Relaxed surfaces of HfPd3 (Pm-3m)

Miller indices refer to the conventional cell with roughly a = 4.0 Å. A slab's termination, or an adsorbate's site, needn't be the most stable one. Unless it was free, the lattice is the bulk crystal's, which may come from another functional.

A (111) slab with H added as an adsorbate (HHf4Pd12), relaxed in RPBE with the first 8 atoms held:
17
Lattice="5.7221 0 0 2.8611 4.9555 0 0 0 22.0082" pbc="T T F"
Pd 4.305 2.485 6.236
Pd 7.14 2.485 6.236
Pd 5.722 4.941 6.236
Hf 0 0 6.421
Hf 5.722 3.304 8.427
Pd 1.437 0.829 8.603
Pd 4.286 0.829 8.603
Pd 2.861 3.297 8.603
Pd 5.722 1.659 10.921
Pd 4.298 4.126 10.921
Pd 7.146 4.126 10.921
Hf 2.861 1.652 11.024
Hf 0 0 13.059
Pd 2.861 0.019 13.29
Pd 1.447 2.468 13.29
Pd 4.275 2.468 13.29
H 2.861 1.652 14.21

A (111) slab with H added as an adsorbate (HHf4Pd12), relaxed in RPBE with the first 8 atoms held:
17
Lattice="5.7221 0 0 2.8611 4.9555 0 0 0 22.0082" pbc="T T F"
Pd 4.305 2.485 6.236
Pd 7.14 2.485 6.236
Pd 5.722 4.941 6.236
Hf 0 0 6.421
Hf 5.722 3.304 8.427
Pd 1.437 0.829 8.603
Pd 4.286 0.829 8.603
Pd 2.861 3.297 8.603
Pd 5.706 1.662 10.906
Pd 4.288 4.132 10.94
Pd 7.136 4.138 10.906
Hf 2.839 1.664 11.031
Hf 5.688 0.02 13.08
Pd 7.132 2.489 13.234
Pd 2.814 0.025 13.282
Pd 4.246 2.506 13.282
H 3.883 1.061 14.294
